Relaxed structures: amorphous Si0.6Nd0.4O1.1N0.47 on 4H-SiC

The learned potential PET-MAD made the insulator by melting and quenching. DFT then relaxed each cell, the stacks only partly.

A periodic stack with two interfaces, and hydrogen caps where the channel is cut (C120H24N22Nd16O51Si144), relaxed in r2SCAN:
377
Lattice="9.2284 5.328 0 -9.2284 5.328 0 0 0 47.5473" pbc="T T T"
Si -1.61 2.677 0.009
Si -3.075 5.324 0.019
Si 0.044 5.323 0.016
Si 4.593 8.003 0.009
Si 1.543 7.952 0.066
Si 0.012 10.64 0.321
C -0.014 1.788 0.532
C -1.548 9.743 0.534
C -1.522 4.442 0.616
C 1.544 4.402 0.61
C 4.629 4.424 0.587
C -6.127 7.112 0.572
C -3.039 7.103 0.567
C 6.129 7.09 0.63
C -4.608 4.453 0.657
C 0.021 7.085 0.693
C 3.087 7.108 0.667
C 1.54 9.753 0.684
Si 0.001 1.786 2.518
Si 3.088 1.786 2.469
Si -4.611 4.446 2.516
Si -1.537 4.442 2.508
Si 1.544 4.428 2.489
Si 4.614 4.436 2.474
Si -3.072 7.101 2.484
Si 0.005 7.096 2.539
Si 3.082 7.102 2.524
Si 6.136 7.1 2.506
Si -1.547 9.757 2.518
Si 1.543 9.762 2.564
C -1.538 0.888 3.142
C 1.538 0.888 3.142
C -6.152 3.552 3.142
C -3.076 3.552 3.142
C 0 3.552 3.142
C 3.076 3.552 3.142
C 6.152 3.552 3.142
C -4.614 6.216 3.142
C -1.538 6.216 3.142
C 1.538 6.216 3.142
C 4.614 6.216 3.142
C 0 8.88 3.142
Si -1.538 0.888 5.036
Si 1.538 0.888 5.036
Si -6.152 3.552 5.036
Si -3.076 3.552 5.036
Si 0 3.552 5.036
Si 3.076 3.552 5.036
Si 6.152 3.552 5.036
Si -4.614 6.216 5.036
Si -1.538 6.216 5.036
Si 1.538 6.216 5.036
Si 4.614 6.216 5.036
Si 0 8.88 5.036
C -3.076 1.776 5.666
C 0 1.776 5.666
C 3.076 1.776 5.666
C -7.69 4.44 5.666
C -4.614 4.44 5.666
C -1.538 4.44 5.666
C 1.538 4.44 5.666
C 4.614 4.44 5.666
C 7.69 4.44 5.666
C -3.076 7.104 5.666
C 0 7.104 5.666
C 3.076 7.104 5.666
Si -3.076 1.776 7.554
Si 0 1.776 7.554
Si 3.076 1.776 7.554
Si -7.69 4.44 7.554
Si -4.614 4.44 7.554
Si -1.538 4.44 7.554
Si 1.538 4.44 7.554
Si 4.614 4.44 7.554
Si 7.69 4.44 7.554
Si -3.076 7.104 7.554
Si 0 7.104 7.554
Si 3.076 7.104 7.554
C 0 0 8.178
C -4.614 2.664 8.178
C -1.538 2.664 8.178
C 1.538 2.664 8.178
C 4.614 2.664 8.178
C -6.152 5.328 8.178
C -3.076 5.328 8.178
C 0 5.328 8.178
C 3.076 5.328 8.178
C 6.152 5.328 8.178
C -1.538 7.992 8.178
C 1.538 7.992 8.178
Si 0 0 10.071
Si -4.614 2.664 10.071
Si -1.538 2.664 10.071
Si 1.538 2.664 10.071
Si 4.614 2.664 10.071
Si -6.152 5.328 10.071
Si -3.076 5.328 10.071
Si 0 5.328 10.071
Si 3.076 5.328 10.071
Si 6.152 5.328 10.071
Si -1.538 7.992 10.071
Si 1.538 7.992 10.071
C -3.076 1.776 10.702
C 0 1.776 10.702
C 3.076 1.776 10.702
C -7.69 4.44 10.702
C -4.614 4.44 10.702
C -1.538 4.44 10.702
C 1.538 4.44 10.702
C 4.614 4.44 10.702
C 7.69 4.44 10.702
C -3.076 7.104 10.702
C 0 7.104 10.702
C 3.076 7.104 10.702
H -3.076 1.776 11.772
H 0 1.776 11.772
H 3.076 1.776 11.772
H -7.69 4.44 11.772
H -4.614 4.44 11.772
H -1.538 4.44 11.772
H 1.538 4.44 11.772
H 4.614 4.44 11.772
H 7.69 4.44 11.772
H -3.076 7.104 11.772
H 0 7.104 11.772
H 3.076 7.104 11.772
H -3.076 1.776 15.632
H 0 1.776 15.632
H 3.076 1.776 15.632
H -7.69 4.44 15.632
H -4.614 4.44 15.632
H -1.538 4.44 15.632
H 1.538 4.44 15.632
H 4.614 4.44 15.632
H 7.69 4.44 15.632
H -3.076 7.104 15.632
H 0 7.104 15.632
H 3.076 7.104 15.632
C -3.076 1.776 16.702
C 0 1.776 16.702
C 3.076 1.776 16.702
C -7.69 4.44 16.702
C -4.614 4.44 16.702
C -1.538 4.44 16.702
C 1.538 4.44 16.702
C 4.614 4.44 16.702
C 7.69 4.44 16.702
C -3.076 7.104 16.702
C 0 7.104 16.702
C 3.076 7.104 16.702
Si 0 0 17.333
Si -4.614 2.664 17.333
Si -1.538 2.664 17.333
Si 1.538 2.664 17.333
Si 4.614 2.664 17.333
Si -6.152 5.328 17.333
Si -3.076 5.328 17.333
Si 0 5.328 17.333
Si 3.076 5.328 17.333
Si 6.152 5.328 17.333
Si -1.538 7.992 17.333
Si 1.538 7.992 17.333
C 0 0 19.227
C -4.614 2.664 19.227
C -1.538 2.664 19.227
C 1.538 2.664 19.227
C 4.614 2.664 19.227
C -6.152 5.328 19.227
C -3.076 5.328 19.227
C 0 5.328 19.227
C 3.076 5.328 19.227
C 6.152 5.328 19.227
C -1.538 7.992 19.227
C 1.538 7.992 19.227
Si -3.076 1.776 19.85
Si 0 1.776 19.85
Si 3.076 1.776 19.85
Si -7.69 4.44 19.85
Si -4.614 4.44 19.85
Si -1.538 4.44 19.85
Si 1.538 4.44 19.85
Si 4.614 4.44 19.85
Si 7.69 4.44 19.85
Si -3.076 7.104 19.85
Si 0 7.104 19.85
Si 3.076 7.104 19.85
C -3.076 1.776 21.738
C 0 1.776 21.738
C 3.076 1.776 21.738
C -7.69 4.44 21.738
C -4.614 4.44 21.738
C -1.538 4.44 21.738
C 1.538 4.44 21.738
C 4.614 4.44 21.738
C 7.69 4.44 21.738
C -3.076 7.104 21.738
C 0 7.104 21.738
C 3.076 7.104 21.738
Si -1.538 0.888 22.369
Si 1.538 0.888 22.369
Si -6.152 3.552 22.369
Si -3.076 3.552 22.369
Si 0 3.552 22.369
Si 3.076 3.552 22.369
Si 6.152 3.552 22.369
Si -4.614 6.216 22.369
Si -1.538 6.216 22.369
Si 1.538 6.216 22.369
Si 4.614 6.216 22.369
Si 0 8.88 22.369
C -1.538 0.888 24.262
C 1.538 0.888 24.262
C -6.152 3.552 24.262
C -3.076 3.552 24.262
C 0 3.552 24.262
C 3.076 3.552 24.262
C 6.152 3.552 24.262
C -4.614 6.216 24.262
C -1.538 6.216 24.262
C 1.538 6.216 24.262
C 4.614 6.216 24.262
C 0 8.88 24.262
Si -3.078 1.779 24.874
Si -0.01 1.776 24.875
Si 3.073 1.773 24.875
Si -4.613 4.442 24.895
Si -1.544 4.445 24.949
Si 1.542 4.444 24.889
Si 4.613 4.448 24.864
Si -3.075 7.101 24.93
Si 0.002 7.09 24.934
Si 3.07 7.107 24.858
Si -1.538 9.756 24.878
Si 1.531 9.767 24.896
C -3.092 1.788 26.743
C 4.607 4.468 26.733
C 3.056 7.124 26.691
C -1.547 9.74 26.739
C -0.035 1.785 26.754
C 3.061 1.769 26.754
C -4.627 4.441 26.793
C 1.559 4.43 26.776
C -0.002 7.06 26.849
C 1.507 9.781 26.804
C -3.096 7.108 26.872
C -1.56 4.449 26.985
Si 1.52 2.644 27.341
Si 6.15 5.326 27.312
Si 9.181 5.337 27.336
Si 3.09 5.379 27.347
Si 4.582 7.973 27.348
Si -1.578 2.625 27.448
Si 4.573 2.716 27.352
Si -6.176 5.327 27.374
Si 1.537 7.986 27.442
Si -3.159 5.345 27.536
Si 0.073 5.282 27.538
Si -1.521 7.985 27.509
O 4.405 2.911 28.937
O 6.288 5.418 28.933
O 1.418 2.603 28.972
O -6.122 5.364 29.023
O 8.967 5.432 29.009
O 3.135 5.622 28.975
O 4.449 7.878 28.981
O -1.629 2.353 29.124
O -1.387 8.039 29.114
N 1.698 7.97 29.128
O 0.34 4.989 29.189
O -3.462 5.338 29.254
Si 3.091 7.155 29.644
Si 7.549 6.108 29.7
Si 1.112 3.754 30.071
Si -4.922 5.484 30.09
Si 4.12 3.081 30.507
Nd 0.08 8.95 30.569
O 2.61 3.793 30.836
O -5.079 6.829 30.967
O 0.087 3.475 31.246
O -4.939 4.321 31.228
N 7.589 5.667 31.287
N 3.202 7.141 31.319
N 5.111 4.029 31.385
Nd -1.916 4.3 31.479
Si 6.544 4.538 32.032
Si 3.361 8.593 32.128
O -1.599 8.596 32.298
O 1.825 9.158 32.529
Nd 3.606 5.283 32.683
N -1.32 5.921 33.04
O -4.98 3.047 33.474
O 6.017 5.211 33.457
O -1.695 3.451 33.645
Si -1.545 7.523 33.58
Si 1.075 9.196 34.136
O -8.987 5.217 34.207
O -0.019 7.912 34.237
Nd -1.547 1.241 34.313
Si -1.266 4.865 34.387
O -4.871 5.443 34.54
N -2.948 7.716 34.486
Si -5.334 3.896 34.895
O 3.205 5.096 34.861
N 2.292 8.776 35.212
Si -3.7 6.392 35.253
O -0.017 4.735 35.398
O -2.452 5.28 35.515
Nd 5.233 4.276 35.768
O -4.315 3.414 36.048
Nd 1.698 6.43 36
N 6.394 6.435 36.218
O -4.338 6.997 36.597
Si 5.216 7.413 36.995
O 3.738 6.693 37.238
Nd -1.685 3.94 37.458
O 5.77 3.954 37.928
O 0.825 6.833 38.252
N -3.38 2.68 38.502
O 0.254 4.309 38.707
O -1.752 5.932 38.689
Nd -3.733 7.291 38.773
O -6.477 4.854 39.2
Si -0.149 5.881 39.189
Nd 2.79 7.905 39.229
Nd 5.943 5.664 39.306
O 3.768 5.84 40.128
Si -6.75 5.927 40.34
N -5.76 7.303 40.291
O 0.917 1.181 40.464
Nd 1.35 3.835 40.765
N 5.659 3.404 40.923
N 0.056 5.813 40.853
O -0.837 2.794 41.263
N 7.519 5.515 41.267
Nd -3.03 3.909 41.405
N 1.374 8.162 41.404
Si -0.408 1.215 41.479
N 4.055 8.076 41.502
Si -4.625 7.533 41.551
Si 3.801 6.324 41.733
O -6.508 5.22 41.831
O -3.628 6.209 41.866
Si 6.333 4.505 41.996
Si 0.885 6.686 42.11
Si 2.684 8.893 42.104
N 2.345 5.685 42.441
N 5.178 5.714 42.582
O 3.842 2.469 43.011
O 0.12 1.116 43.062
O -2.532 9.186 43.47
N -2.874 3.532 43.602
N -0.117 6.863 43.559
O 2.736 9.07 43.739
Nd -2.525 6.952 43.937
Nd 7.106 6.518 43.972
Nd -6.994 6.412 44.082
Nd 4.131 4.456 44.352
Si -3.218 3.665 45.193
Si 0.272 7.006 45.167
Si 2.955 8.833 45.31
O 1.581 2.519 45.789
N -4.687 2.891 45.806
O 6.129 5.4 45.816
O -4.416 7.953 45.796
O -1.933 2.783 45.931
N -6.345 5.096 45.889
O -3.069 5.191 45.884
O 0.1 5.548 45.948
O -1.165 7.772 45.87
N 1.57 7.93 45.877
O 3.024 5.411 45.965
Si 1.584 2.653 47.394
Si 6.114 5.342 47.434
Si -4.572 7.984 47.412
Si -6.155 5.337 47.536
Si 3.073 5.33 47.541
Si -1.463 7.929 47.508
